Relaxed structures from a DFT study of an adlayer of atomic F on Ni/Si-terminated NiSi(111)

They can include metastable forms and reference structures, such as a clean host or a free molecule. Learned potentials proposed many of the starting structures, and made any amorphous part.

A slab (F6Ni42Si48), relaxed in rev-vdW-DF2 with the first 51 atoms held:
96
Lattice="12.2077 0 0 -3.6401 9.4845 0 0 0 25" pbc="T T F"
Si 10.925 0.632 6
Si 5.643 3.794 6
Si 0.36 6.955 6
Ni 10.224 2.833 6.214
Ni 4.942 5.995 6.214
Ni -0.341 9.156 6.214
Si 5.426 0.475 6.349
Si 0.144 3.637 6.349
Si 7.069 6.798 6.349
Si 1.746 1.488 6.425
Si 8.671 4.65 6.425
Si 3.389 7.811 6.425
Ni 3.874 2.291 6.56
Ni -1.409 5.453 6.56
Ni 5.516 8.614 6.56
Si 8.455 1.331 6.774
Si 3.172 4.492 6.774
Si -2.11 7.654 6.774
Ni 6.365 2.25 7.511
Ni 1.083 5.412 7.511
Ni 8.008 8.573 7.511
Ni -0.119 1.743 7.78
Ni 6.806 4.905 7.78
Ni 1.523 8.066 7.78
Si 9.998 2.662 8.517
Si 4.716 5.824 8.517
Si -0.567 8.985 8.517
Ni 2.372 1.702 8.731
Ni 9.297 4.863 8.731
Ni 4.015 8.025 8.731
Si 6.102 0.357 8.942
Si 4.499 2.505 8.866
Si 0.82 3.518 8.942
Si -0.783 5.667 8.866
Si 7.745 6.68 8.942
Si 6.142 8.828 8.866
Ni 8.229 1.16 9.077
Ni 2.947 4.321 9.077
Ni -2.336 7.483 9.077
Si 0.603 0.2 9.291
Si 7.528 3.361 9.291
Si 2.246 6.522 9.291
Ni 10.721 1.119 10.028
Ni 5.438 4.28 10.028
Ni 0.156 7.441 10.028
Ni 4.236 0.612 10.296
Ni -1.046 3.773 10.296
Ni 5.879 6.934 10.296
Si 2.147 1.531 11.033
Si 9.072 4.692 11.033
Si 3.789 7.854 11.033
Ni 1.438 3.745 11.246
Ni 6.711 0.579 11.275
Ni 8.35 6.895 11.258
Si 8.864 1.344 11.44
Si 5.178 2.396 11.425
Si 3.583 4.537 11.435
Si -1.699 7.66 11.426
Si 6.809 8.711 11.428
Ni 7.343 3.147 11.531
Si -0.087 5.548 11.474
Ni 0.401 0.004 11.564
Ni 2.061 6.33 11.569
Si -0.28 2.229 11.746
Si 1.329 8.542 11.734
Si 6.612 5.368 11.756
Ni -0.811 9.462 12.58
Ni 9.768 3.082 12.714
Ni 3.314 2.615 12.802
Ni -1.986 5.746 12.828
Ni 4.378 6.265 12.792
Ni 4.937 8.933 12.842
Ni 5.836 2.47 13.602
Si 8.183 6.551 13.642
Ni 7.438 8.792 13.602
Si 6.527 0.189 13.667
Si 1.311 3.452 13.659
Ni 0.522 5.705 13.686
Si 7.852 3.478 13.832
Ni -0.421 1.837 13.896
Ni 6.358 5.09 13.922
Ni 1.03 8.258 13.872
Si 0.961 0.034 13.955
Si -1.086 7.504 14.004
Si 9.634 1.074 14.081
Si 4.296 4.176 14.116
Si 2.574 6.69 14.148
Si 4.169 1.01 14.228
Si -1.042 4.125 14.251
Si 5.825 7.339 14.291
F 9.099 1.256 15.602
F 3.798 4.18 15.655
F 2.957 6.695 15.72
F 3.736 1.06 15.784
F -1.445 4.157 15.815
F 5.596 7.459 15.879

A slab (F9Ni42Si48), relaxed in rev-vdW-DF2 with the first 51 atoms held:
99
Lattice="12.2077 0 0 -3.6401 9.4845 0 0 0 25" pbc="T T F"
Si 10.925 0.632 6
Si 5.643 3.794 6
Si 0.36 6.955 6
Ni 10.224 2.833 6.214
Ni 4.942 5.995 6.214
Ni -0.341 9.156 6.214
Si 5.426 0.475 6.349
Si 0.144 3.637 6.349
Si 7.069 6.798 6.349
Si 1.746 1.488 6.425
Si 8.671 4.65 6.425
Si 3.389 7.811 6.425
Ni 3.874 2.291 6.56
Ni -1.409 5.453 6.56
Ni 5.516 8.614 6.56
Si 8.455 1.331 6.774
Si 3.172 4.492 6.774
Si -2.11 7.654 6.774
Ni 6.365 2.25 7.511
Ni 1.083 5.412 7.511
Ni 8.008 8.573 7.511
Ni -0.119 1.743 7.78
Ni 6.806 4.905 7.78
Ni 1.523 8.066 7.78
Si 9.998 2.662 8.517
Si 4.716 5.824 8.517
Si -0.567 8.985 8.517
Ni 2.372 1.702 8.731
Ni 9.297 4.863 8.731
Ni 4.015 8.025 8.731
Si 6.102 0.357 8.942
Si 4.499 2.505 8.866
Si 0.82 3.518 8.942
Si -0.783 5.667 8.866
Si 7.745 6.68 8.942
Si 6.142 8.828 8.866
Ni 8.229 1.16 9.077
Ni 2.947 4.321 9.077
Ni -2.336 7.483 9.077
Si 0.603 0.2 9.291
Si 7.528 3.361 9.291
Si 2.246 6.522 9.291
Ni 10.721 1.119 10.028
Ni 5.438 4.28 10.028
Ni 0.156 7.441 10.028
Ni 4.236 0.612 10.296
Ni -1.046 3.773 10.296
Ni 5.879 6.934 10.296
Si 2.147 1.531 11.033
Si 9.072 4.692 11.033
Si 3.789 7.854 11.033
Ni 6.725 0.594 11.256
Ni 1.442 3.755 11.255
Ni 8.367 6.917 11.255
Si 8.869 1.351 11.449
Si 5.199 2.392 11.421
Si 3.587 4.513 11.449
Si -0.083 5.553 11.421
Si -1.696 7.674 11.449
Si 6.842 8.715 11.421
Ni 0.435 0.007 11.543
Ni 7.36 3.168 11.543
Ni 2.078 6.33 11.543
Si -0.28 2.232 11.719
Si 6.646 5.394 11.719
Si 1.363 8.555 11.72
Ni 9.688 3.1 12.742
Ni 4.405 6.261 12.743
Ni -0.877 9.424 12.742
Ni 3.331 2.567 12.807
Ni -1.951 5.728 12.807
Ni 4.974 8.889 12.807
Si 6.582 0.212 13.637
Ni 5.903 2.479 13.589
Si 1.299 3.375 13.637
Ni 0.619 5.642 13.589
Si 8.225 6.535 13.636
Ni 7.545 8.803 13.589
Ni -0.555 1.926 13.848
Ni 6.37 5.086 13.847
Ni 1.086 8.248 13.848
Si 0.982 0.355 14.115
Si 9.626 0.984 14.082
Si 7.908 3.516 14.115
Si 4.344 4.146 14.082
Si 2.624 6.678 14.115
Si -0.941 7.308 14.081
Si 4.258 1.007 14.245
Si -1.025 4.169 14.246
Si 5.901 7.329 14.245
F 9.074 1.043 15.597
F 3.792 4.205 15.597
F -1.494 7.368 15.596
F 1.366 0.41 15.682
F 8.292 3.569 15.681
F 3.008 6.73 15.682
F 4.007 1.077 15.829
F -1.277 4.238 15.83
F 5.649 7.399 15.829

A slab (F9Ni42Si48), relaxed in rev-vdW-DF2 with the first 51 atoms held:
99
Lattice="12.2077 0 0 -3.6401 9.4845 0 0 0 25" pbc="T T F"
Si 10.925 0.632 6
Si 5.643 3.794 6
Si 0.36 6.955 6
Ni 10.224 2.833 6.214
Ni 4.942 5.995 6.214
Ni -0.341 9.156 6.214
Si 5.426 0.475 6.349
Si 0.144 3.637 6.349
Si 7.069 6.798 6.349
Si 1.746 1.488 6.425
Si 8.671 4.65 6.425
Si 3.389 7.811 6.425
Ni 3.874 2.291 6.56
Ni -1.409 5.453 6.56
Ni 5.516 8.614 6.56
Si 8.455 1.331 6.774
Si 3.172 4.492 6.774
Si -2.11 7.654 6.774
Ni 6.365 2.25 7.511
Ni 1.083 5.412 7.511
Ni 8.008 8.573 7.511
Ni -0.119 1.743 7.78
Ni 6.806 4.905 7.78
Ni 1.523 8.066 7.78
Si 9.998 2.662 8.517
Si 4.716 5.824 8.517
Si -0.567 8.985 8.517
Ni 2.372 1.702 8.731
Ni 9.297 4.863 8.731
Ni 4.015 8.025 8.731
Si 6.102 0.357 8.942
Si 4.499 2.505 8.866
Si 0.82 3.518 8.942
Si -0.783 5.667 8.866
Si 7.745 6.68 8.942
Si 6.142 8.828 8.866
Ni 8.229 1.16 9.077
Ni 2.947 4.321 9.077
Ni -2.336 7.483 9.077
Si 0.603 0.2 9.291
Si 7.528 3.361 9.291
Si 2.246 6.522 9.291
Ni 10.721 1.119 10.028
Ni 5.438 4.28 10.028
Ni 0.156 7.441 10.028
Ni 4.236 0.612 10.296
Ni -1.046 3.773 10.296
Ni 5.879 6.934 10.296
Si 2.147 1.531 11.033
Si 9.072 4.692 11.033
Si 3.789 7.854 11.033
Ni 1.448 3.751 11.24
Ni 6.713 0.586 11.284
Ni 8.346 6.913 11.293
Si 8.866 1.335 11.448
Si 5.199 2.391 11.407
Si 3.587 4.522 11.436
Si -1.713 7.676 11.412
Si 6.839 8.716 11.41
Ni 0.426 0.019 11.547
Ni 7.37 3.154 11.537
Si -0.079 5.551 11.451
Ni 2.075 6.326 11.549
Si -0.271 2.237 11.721
Si 6.641 5.374 11.718
Si 1.333 8.545 11.743
Ni 9.711 3.067 12.743
Ni -0.869 9.455 12.697
Ni 3.338 2.584 12.793
Ni -2.004 5.693 12.804
Ni 4.411 6.255 12.751
Ni 4.97 8.881 12.803
Ni 5.919 2.474 13.562
Si 1.323 3.402 13.644
Ni 0.581 5.669 13.628
Ni 7.538 8.757 13.564
Si 6.577 0.198 13.669
Ni -0.462 1.849 13.841
Ni 6.41 5.093 13.854
Si -1.016 7.393 13.871
Ni 1.052 8.261 13.889
Si 9.673 0.97 14.062
Si 7.933 3.505 14.114
Si 4.365 4.16 14.051
Si 8.349 6.571 14.073
Si 2.615 6.691 14.116
Si 0.973 0.115 14.175
Si 4.253 1.038 14.239
Si -1.009 4.111 14.231
Si 5.902 7.316 14.244
F 9.151 1.016 15.586
F 3.886 4.212 15.59
F 1.383 0.131 15.74
F 8.288 3.483 15.685
F 8.688 6.453 15.666
F 2.977 6.687 15.688
F 3.953 1.127 15.814
F -1.267 4.178 15.814
F 5.588 7.401 15.817

A slab (F9Ni42Si48), relaxed in rev-vdW-DF2 with the first 51 atoms held:
99
Lattice="12.2077 0 0 -3.6401 9.4845 0 0 0 25" pbc="T T F"
Si 10.925 0.632 6
Si 5.643 3.794 6
Si 0.36 6.955 6
Ni 10.224 2.833 6.214
Ni 4.942 5.995 6.214
Ni -0.341 9.156 6.214
Si 5.426 0.475 6.349
Si 0.144 3.637 6.349
Si 7.069 6.798 6.349
Si 1.746 1.488 6.425
Si 8.671 4.65 6.425
Si 3.389 7.811 6.425
Ni 3.874 2.291 6.56
Ni -1.409 5.453 6.56
Ni 5.516 8.614 6.56
Si 8.455 1.331 6.774
Si 3.172 4.492 6.774
Si -2.11 7.654 6.774
Ni 6.365 2.25 7.511
Ni 1.083 5.412 7.511
Ni 8.008 8.573 7.511
Ni -0.119 1.743 7.78
Ni 6.806 4.905 7.78
Ni 1.523 8.066 7.78
Si 9.998 2.662 8.517
Si 4.716 5.824 8.517
Si -0.567 8.985 8.517
Ni 2.372 1.702 8.731
Ni 9.297 4.863 8.731
Ni 4.015 8.025 8.731
Si 6.102 0.357 8.942
Si 4.499 2.505 8.866
Si 0.82 3.518 8.942
Si -0.783 5.667 8.866
Si 7.745 6.68 8.942
Si 6.142 8.828 8.866
Ni 8.229 1.16 9.077
Ni 2.947 4.321 9.077
Ni -2.336 7.483 9.077
Si 0.603 0.2 9.291
Si 7.528 3.361 9.291
Si 2.246 6.522 9.291
Ni 10.721 1.119 10.028
Ni 5.438 4.28 10.028
Ni 0.156 7.441 10.028
Ni 4.236 0.612 10.296
Ni -1.046 3.773 10.296
Ni 5.879 6.934 10.296
Si 2.147 1.531 11.033
Si 9.072 4.692 11.033
Si 3.789 7.854 11.033
Ni 1.431 3.747 11.243
Ni 6.714 0.585 11.254
Ni 8.351 6.913 11.271
Si 8.865 1.342 11.439
Si 5.19 2.385 11.429
Si 3.58 4.492 11.433
Si -0.117 5.559 11.434
Si 6.849 8.716 11.417
Ni 0.437 0.006 11.543
Ni 7.355 3.155 11.543
Ni 2.06 6.307 11.523
Si -1.711 7.672 11.453
Si -0.288 2.222 11.716
Si 6.655 5.382 11.719
Si 1.352 8.536 11.742
Ni 9.678 3.087 12.736
Ni 4.464 6.245 12.663
Ni 3.318 2.581 12.823
Ni -2.009 5.764 12.849
Ni 4.977 8.891 12.779
Ni -0.869 9.418 12.763
Si 6.605 0.246 13.644
Ni 5.88 2.49 13.596
Si 1.273 3.35 13.627
Ni 0.582 5.621 13.576
Ni 7.546 8.761 13.582
Ni -0.561 1.9 13.839
Ni 6.382 5.069 13.838
Si 2.592 6.634 13.834
Ni 1.127 8.261 13.896
Si 0.955 0.291 14.139
Si 9.633 0.937 14.1
Si 7.901 3.492 14.116
Si 4.326 4.189 14.073
Si 8.293 6.508 14.084
Si -0.936 7.339 14.082
Si -1.069 4.155 14.243
Si 5.879 7.31 14.214
Si 4.249 1.021 14.265
F 9.12 0.955 15.627
F 3.777 4.384 15.584
F 1.346 0.402 15.701
F 8.284 3.434 15.68
F 8.52 6.377 15.691
F -1.247 7.436 15.66
F 3.994 1.124 15.847
F -1.284 4.203 15.832
F 5.398 7.344 15.752

A slab (F12Ni42Si48), relaxed in rev-vdW-DF2 with the first 51 atoms held:
102
Lattice="12.2077 0 0 -3.6401 9.4845 0 0 0 25" pbc="T T F"
Si 10.925 0.632 6
Si 5.643 3.794 6
Si 0.36 6.955 6
Ni 10.224 2.833 6.214
Ni 4.942 5.995 6.214
Ni -0.341 9.156 6.214
Si 5.426 0.475 6.349
Si 0.144 3.637 6.349
Si 7.069 6.798 6.349
Si 1.746 1.488 6.425
Si 8.671 4.65 6.425
Si 3.389 7.811 6.425
Ni 3.874 2.291 6.56
Ni -1.409 5.453 6.56
Ni 5.516 8.614 6.56
Si 8.455 1.331 6.774
Si 3.172 4.492 6.774
Si -2.11 7.654 6.774
Ni 6.365 2.25 7.511
Ni 1.083 5.412 7.511
Ni 8.008 8.573 7.511
Ni -0.119 1.743 7.78
Ni 6.806 4.905 7.78
Ni 1.523 8.066 7.78
Si 9.998 2.662 8.517
Si 4.716 5.824 8.517
Si -0.567 8.985 8.517
Ni 2.372 1.702 8.731
Ni 9.297 4.863 8.731
Ni 4.015 8.025 8.731
Si 6.102 0.357 8.942
Si 4.499 2.505 8.866
Si 0.82 3.518 8.942
Si -0.783 5.667 8.866
Si 7.745 6.68 8.942
Si 6.142 8.828 8.866
Ni 8.229 1.16 9.077
Ni 2.947 4.321 9.077
Ni -2.336 7.483 9.077
Si 0.603 0.2 9.291
Si 7.528 3.361 9.291
Si 2.246 6.522 9.291
Ni 10.721 1.119 10.028
Ni 5.438 4.28 10.028
Ni 0.156 7.441 10.028
Ni 4.236 0.612 10.296
Ni -1.046 3.773 10.296
Ni 5.879 6.934 10.296
Si 2.147 1.531 11.033
Si 9.072 4.692 11.033
Si 3.789 7.854 11.033
Ni 6.7 0.59 11.258
Ni 1.418 3.751 11.258
Ni 8.343 6.912 11.258
Si 8.845 1.329 11.443
Si 5.18 2.393 11.414
Si 3.562 4.491 11.443
Si -0.102 5.554 11.414
Si -1.721 7.652 11.442
Si 6.824 8.716 11.414
Ni 7.354 3.155 11.523
Ni 2.072 6.317 11.523
Ni -3.211 9.478 11.523
Si -0.271 2.215 11.71
Si 6.654 5.376 11.711
Si 1.372 8.538 11.71
Ni 9.696 3.071 12.713
Ni 4.416 6.234 12.711
Ni -0.868 9.393 12.714
Ni 3.283 2.576 12.814
Ni -1.999 5.738 12.812
Ni 4.926 8.899 12.813
Ni 5.919 2.415 13.534
Ni 0.637 5.577 13.535
Ni 7.564 8.737 13.535
Ni -0.513 1.891 13.819
Ni 6.412 5.052 13.82
Ni 1.132 8.214 13.82
Si 6.678 0.183 14.06
Si 0.977 0.257 14.108
Si 9.667 0.942 14.057
Si 1.393 3.342 14.061
Si 7.899 3.415 14.11
Si 4.382 4.106 14.056
Si 8.32 6.504 14.06
Si 2.619 6.576 14.106
Si -0.9 7.272 14.052
Si 4.253 0.982 14.209
Si -1.031 4.143 14.208
Si 5.896 7.305 14.209
F 9.396 1.043 15.637
F 4.109 4.204 15.636
F -1.175 7.37 15.631
F 6.911 0.046 15.661
F 1.332 0.259 15.675
F 1.625 3.204 15.662
F 8.254 3.413 15.676
F 8.554 6.364 15.661
F 2.979 6.581 15.671
F 3.945 1.03 15.78
F -1.342 4.191 15.778
F 5.587 7.354 15.78

A slab (F12Ni42Si48), relaxed in rev-vdW-DF2 with the first 51 atoms held:
102
Lattice="12.2077 0 0 -3.6401 9.4845 0 0 0 25" pbc="T T F"
Si 10.925 0.632 6
Si 5.643 3.794 6
Si 0.36 6.955 6
Ni 10.224 2.833 6.214
Ni 4.942 5.995 6.214
Ni -0.341 9.156 6.214
Si 5.426 0.475 6.349
Si 0.144 3.637 6.349
Si 7.069 6.798 6.349
Si 1.746 1.488 6.425
Si 8.671 4.65 6.425
Si 3.389 7.811 6.425
Ni 3.874 2.291 6.56
Ni -1.409 5.453 6.56
Ni 5.516 8.614 6.56
Si 8.455 1.331 6.774
Si 3.172 4.492 6.774
Si -2.11 7.654 6.774
Ni 6.365 2.25 7.511
Ni 1.083 5.412 7.511
Ni 8.008 8.573 7.511
Ni -0.119 1.743 7.78
Ni 6.806 4.905 7.78
Ni 1.523 8.066 7.78
Si 9.998 2.662 8.517
Si 4.716 5.824 8.517
Si -0.567 8.985 8.517
Ni 2.372 1.702 8.731
Ni 9.297 4.863 8.731
Ni 4.015 8.025 8.731
Si 6.102 0.357 8.942
Si 4.499 2.505 8.866
Si 0.82 3.518 8.942
Si -0.783 5.667 8.866
Si 7.745 6.68 8.942
Si 6.142 8.828 8.866
Ni 8.229 1.16 9.077
Ni 2.947 4.321 9.077
Ni -2.336 7.483 9.077
Si 0.603 0.2 9.291
Si 7.528 3.361 9.291
Si 2.246 6.522 9.291
Ni 10.721 1.119 10.028
Ni 5.438 4.28 10.028
Ni 0.156 7.441 10.028
Ni 4.236 0.612 10.296
Ni -1.046 3.773 10.296
Ni 5.879 6.934 10.296
Si 2.147 1.531 11.033
Si 9.072 4.692 11.033
Si 3.789 7.854 11.033
Ni 6.732 0.606 11.181
Ni 1.451 3.74 11.277
Ni 8.346 6.896 11.298
Si 8.868 1.334 11.436
Si 5.156 2.394 11.444
Si -0.079 5.546 11.385
Si -1.72 7.627 11.45
Si 6.854 8.709 11.394
Ni 7.345 3.148 11.544
Ni -3.202 9.467 11.538
Si 3.598 4.468 11.552
Ni 2.07 6.346 11.572
Si -0.261 2.214 11.714
Si 6.618 5.376 11.74
Si 1.384 8.562 11.678
Ni 4.435 6.308 12.601
Ni 9.711 3.063 12.697
Ni -0.854 9.354 12.707
Ni -1.97 5.679 12.805
Ni 4.993 8.868 12.754
Ni 3.322 2.569 12.956
Si 6.652 0.231 13.529
Ni 0.641 5.455 13.509
Ni 7.546 8.663 13.542
Ni 5.928 2.379 13.562
Ni 1.234 8.087 13.745
Ni -0.537 1.807 13.817
Ni 6.242 4.961 13.835
Si 7.914 3.52 14.037
Si 8.248 6.395 14.003
Si -0.821 7.21 14.027
Si 0.978 0.197 14.102
Si 9.653 0.889 14.063
Si 1.364 3.208 14.086
Si 2.696 6.186 14.1
Si 4.288 0.825 14.2
Si -1.026 4.067 14.225
Si 5.837 7.231 14.194
Si 4.469 3.734 14.685
F 3.373 5.049 15.303
F 2.627 7.299 15.338
F 9.123 0.932 15.58
F 8.271 3.399 15.601
F 8.525 6.291 15.602
F -1.158 7.281 15.595
F 1.357 0.176 15.665
F 1.593 3.104 15.701
F 4.088 0.639 15.78
F -1.346 4.142 15.792
F 5.437 7.335 15.75
F 4.575 3.215 16.198

A slab (F12Ni42Si48), relaxed in rev-vdW-DF2 with the first 51 atoms held:
102
Lattice="12.2077 0 0 -3.6401 9.4845 0 0 0 25" pbc="T T F"
Si 10.925 0.632 6
Si 5.643 3.794 6
Si 0.36 6.955 6
Ni 10.224 2.833 6.214
Ni 4.942 5.995 6.214
Ni -0.341 9.156 6.214
Si 5.426 0.475 6.349
Si 0.144 3.637 6.349
Si 7.069 6.798 6.349
Si 1.746 1.488 6.425
Si 8.671 4.65 6.425
Si 3.389 7.811 6.425
Ni 3.874 2.291 6.56
Ni -1.409 5.453 6.56
Ni 5.516 8.614 6.56
Si 8.455 1.331 6.774
Si 3.172 4.492 6.774
Si -2.11 7.654 6.774
Ni 6.365 2.25 7.511
Ni 1.083 5.412 7.511
Ni 8.008 8.573 7.511
Ni -0.119 1.743 7.78
Ni 6.806 4.905 7.78
Ni 1.523 8.066 7.78
Si 9.998 2.662 8.517
Si 4.716 5.824 8.517
Si -0.567 8.985 8.517
Ni 2.372 1.702 8.731
Ni 9.297 4.863 8.731
Ni 4.015 8.025 8.731
Si 6.102 0.357 8.942
Si 4.499 2.505 8.866
Si 0.82 3.518 8.942
Si -0.783 5.667 8.866
Si 7.745 6.68 8.942
Si 6.142 8.828 8.866
Ni 8.229 1.16 9.077
Ni 2.947 4.321 9.077
Ni -2.336 7.483 9.077
Si 0.603 0.2 9.291
Si 7.528 3.361 9.291
Si 2.246 6.522 9.291
Ni 10.721 1.119 10.028
Ni 5.438 4.28 10.028
Ni 0.156 7.441 10.028
Ni 4.236 0.612 10.296
Ni -1.046 3.773 10.296
Ni 5.879 6.934 10.296
Si 2.147 1.531 11.033
Si 9.072 4.692 11.033
Si 3.789 7.854 11.033
Ni 6.721 0.593 11.246
Ni 8.338 6.908 11.24
Ni 1.44 3.752 11.311
Si 8.87 1.319 11.443
Si 5.185 2.404 11.404
Si -0.087 5.547 11.433
Si -1.725 7.637 11.434
Si 6.838 8.71 11.412
Ni 7.363 3.147 11.528
Si 3.575 4.553 11.465
Ni -3.201 9.471 11.529
Ni 2.078 6.347 11.563
Si -0.288 2.203 11.697
Si 6.648 5.375 11.7
Si 1.377 8.545 11.666
Ni 9.692 3.064 12.703
Ni -0.859 9.396 12.709
Ni 3.318 2.596 12.811
Ni -2 5.719 12.827
Ni 4.425 6.277 12.806
Ni 4.979 8.864 12.814
Ni 0.634 5.533 13.531
Ni 7.563 8.735 13.548
Si 6.631 0.316 13.625
Ni 5.903 2.493 13.556
Ni -0.582 1.811 13.803
Ni 6.46 5.059 13.819
Ni 1.156 8.279 13.773
Si 1.342 3.075 13.929
Si 4.4 4.184 14.05
Si -0.874 7.286 13.989
Si 0.957 0.21 14.114
Si 9.623 0.877 14.141
Si 7.933 3.438 14.107
Si 8.389 6.512 14.077
Si 4.252 1.02 14.214
Si -1.039 4.092 14.183
Si 5.993 7.272 14.238
Si 2.896 7.009 14.357
F 2.045 5.706 15.033
F 1.61 3.174 15.527
F 4.113 4.315 15.626
F -1.009 7.375 15.592
F 1.373 0.213 15.668
F 9.148 0.915 15.676
F 8.298 3.402 15.674
F 8.657 6.39 15.674
F 4.007 1.05 15.796
F -1.28 4.17 15.765
F 5.838 7.263 15.835
F 3.355 7.599 15.787

A slab (F12Ni42Si48), relaxed in rev-vdW-DF2 with the first 51 atoms held:
102
Lattice="12.2077 0 0 -3.6401 9.4845 0 0 0 25" pbc="T T F"
Si 10.925 0.632 6
Si 5.643 3.794 6
Si 0.36 6.955 6
Ni 10.224 2.833 6.214
Ni 4.942 5.995 6.214
Ni -0.341 9.156 6.214
Si 5.426 0.475 6.349
Si 0.144 3.637 6.349
Si 7.069 6.798 6.349
Si 1.746 1.488 6.425
Si 8.671 4.65 6.425
Si 3.389 7.811 6.425
Ni 3.874 2.291 6.56
Ni -1.409 5.453 6.56
Ni 5.516 8.614 6.56
Si 8.455 1.331 6.774
Si 3.172 4.492 6.774
Si -2.11 7.654 6.774
Ni 6.365 2.25 7.511
Ni 1.083 5.412 7.511
Ni 8.008 8.573 7.511
Ni -0.119 1.743 7.78
Ni 6.806 4.905 7.78
Ni 1.523 8.066 7.78
Si 9.998 2.662 8.517
Si 4.716 5.824 8.517
Si -0.567 8.985 8.517
Ni 2.372 1.702 8.731
Ni 9.297 4.863 8.731
Ni 4.015 8.025 8.731
Si 6.102 0.357 8.942
Si 4.499 2.505 8.866
Si 0.82 3.518 8.942
Si -0.783 5.667 8.866
Si 7.745 6.68 8.942
Si 6.142 8.828 8.866
Ni 8.229 1.16 9.077
Ni 2.947 4.321 9.077
Ni -2.336 7.483 9.077
Si 0.603 0.2 9.291
Si 7.528 3.361 9.291
Si 2.246 6.522 9.291
Ni 10.721 1.119 10.028
Ni 5.438 4.28 10.028
Ni 0.156 7.441 10.028
Ni 4.236 0.612 10.296
Ni -1.046 3.773 10.296
Ni 5.879 6.934 10.296
Si 2.147 1.531 11.033
Si 9.072 4.692 11.033
Si 3.789 7.854 11.033
Ni 6.7 0.59 11.258
Ni 1.418 3.751 11.259
Ni 8.343 6.912 11.258
Si 8.845 1.33 11.442
Si 5.181 2.393 11.413
Si 3.562 4.492 11.441
Si -0.102 5.554 11.413
Si -1.72 7.653 11.442
Si 6.824 8.716 11.413
Ni 7.355 3.155 11.525
Ni 2.072 6.317 11.525
Ni -3.211 9.478 11.525
Si -0.271 2.215 11.71
Si 6.654 5.377 11.71
Si 1.372 8.538 11.71
Ni 9.696 3.071 12.715
Ni 4.411 6.232 12.716
Ni -0.869 9.394 12.715
Ni 3.283 2.577 12.812
Ni -1.999 5.738 12.812
Ni 4.926 8.9 12.811
Ni 5.918 2.415 13.534
Ni 0.635 5.576 13.534
Ni 7.562 8.737 13.534
Ni -0.516 1.892 13.819
Ni 6.407 5.053 13.819
Ni 1.126 8.213 13.818
Si 6.673 0.177 14.055
Si 0.975 0.26 14.107
Si 9.666 0.944 14.055
Si 1.391 3.341 14.057
Si 7.899 3.423 14.106
Si 4.381 4.106 14.056
Si 8.315 6.5 14.057
Si 2.614 6.58 14.109
Si -0.901 7.268 14.057
Si 4.251 0.982 14.209
Si -1.032 4.144 14.21
Si 5.892 7.306 14.209
F 9.389 1.043 15.633
F 4.109 4.204 15.635
F -1.179 7.366 15.635
F 6.909 0.04 15.655
F 1.328 0.256 15.674
F 1.627 3.204 15.658
F 8.25 3.415 15.673
F 8.548 6.362 15.659
F 2.969 6.575 15.675
F 3.939 1.034 15.779
F -1.345 4.195 15.78
F 5.581 7.357 15.779

A slab (F15Ni42Si48), relaxed in rev-vdW-DF2 with the first 51 atoms held:
105
Lattice="12.2077 0 0 -3.6401 9.4845 0 0 0 25" pbc="T T F"
Si 10.925 0.632 6
Si 5.643 3.794 6
Si 0.36 6.955 6
Ni 10.224 2.833 6.214
Ni 4.942 5.995 6.214
Ni -0.341 9.156 6.214
Si 5.426 0.475 6.349
Si 0.144 3.637 6.349
Si 7.069 6.798 6.349
Si 1.746 1.488 6.425
Si 8.671 4.65 6.425
Si 3.389 7.811 6.425
Ni 3.874 2.291 6.56
Ni -1.409 5.453 6.56
Ni 5.516 8.614 6.56
Si 8.455 1.331 6.774
Si 3.172 4.492 6.774
Si -2.11 7.654 6.774
Ni 6.365 2.25 7.511
Ni 1.083 5.412 7.511
Ni 8.008 8.573 7.511
Ni -0.119 1.743 7.78
Ni 6.806 4.905 7.78
Ni 1.523 8.066 7.78
Si 9.998 2.662 8.517
Si 4.716 5.824 8.517
Si -0.567 8.985 8.517
Ni 2.372 1.702 8.731
Ni 9.297 4.863 8.731
Ni 4.015 8.025 8.731
Si 6.102 0.357 8.942
Si 4.499 2.505 8.866
Si 0.82 3.518 8.942
Si -0.783 5.667 8.866
Si 7.745 6.68 8.942
Si 6.142 8.828 8.866
Ni 8.229 1.16 9.077
Ni 2.947 4.321 9.077
Ni -2.336 7.483 9.077
Si 0.603 0.2 9.291
Si 7.528 3.361 9.291
Si 2.246 6.522 9.291
Ni 10.721 1.119 10.028
Ni 5.438 4.28 10.028
Ni 0.156 7.441 10.028
Ni 4.236 0.612 10.296
Ni -1.046 3.773 10.296
Ni 5.879 6.934 10.296
Si 2.147 1.531 11.033
Si 9.072 4.692 11.033
Si 3.789 7.854 11.033
Ni 6.702 0.586 11.196
Ni 1.448 3.725 11.264
Si -0.063 5.553 11.344
Ni 8.339 6.892 11.325
Si 6.821 8.709 11.402
Si 8.823 1.338 11.474
Si 5.169 2.394 11.46
Ni 7.34 3.145 11.542
Si 3.592 4.431 11.528
Ni 2.094 6.329 11.54
Si -1.735 7.658 11.471
Si -0.257 2.195 11.647
Si 1.37 8.539 11.644
Ni -3.212 9.481 11.553
Si 6.607 5.335 11.729
Ni 9.93 3.017 12.548
Ni 4.444 6.266 12.574
Ni -0.806 9.366 12.741
Ni -1.916 5.655 12.768
Ni 4.947 8.87 12.827
Ni 3.349 2.541 12.999
Ni 0.717 5.451 13.449
Ni 7.573 8.494 13.461
Ni 5.945 2.28 13.619
Ni 1.487 8.015 13.692
Ni -0.319 1.864 13.767
Ni 6.226 4.789 13.827
Si 9.879 0.866 13.934
Si 8.243 5.973 13.908
Si -0.668 7.252 13.913
Si 6.941 0.319 14.124
Si 2.775 6.019 14.115
Si 4.416 0.685 14.191
Si 1.47 3.358 14.199
Si -0.974 4.091 14.188
Si 5.862 7.106 14.158
Si 1.314 0.44 14.376
Si 4.377 3.581 14.744
F -3.205 8.584 14.924
F 8.767 3.138 15.146
Si 7.171 3.286 15.171
F 2.563 7.17 15.315
F 3.574 5.06 15.404
F 9.778 0.882 15.546
F 8.601 6.087 15.49
F -0.971 7.348 15.488
F 7.156 0.102 15.712
F 5.517 7.239 15.724
F 4.326 0.384 15.767
F 1.864 0.803 15.838
F 1.581 3.426 15.823
F -1.23 4.219 15.762
F 4.301 2.958 16.214
F 6.891 3.279 16.733
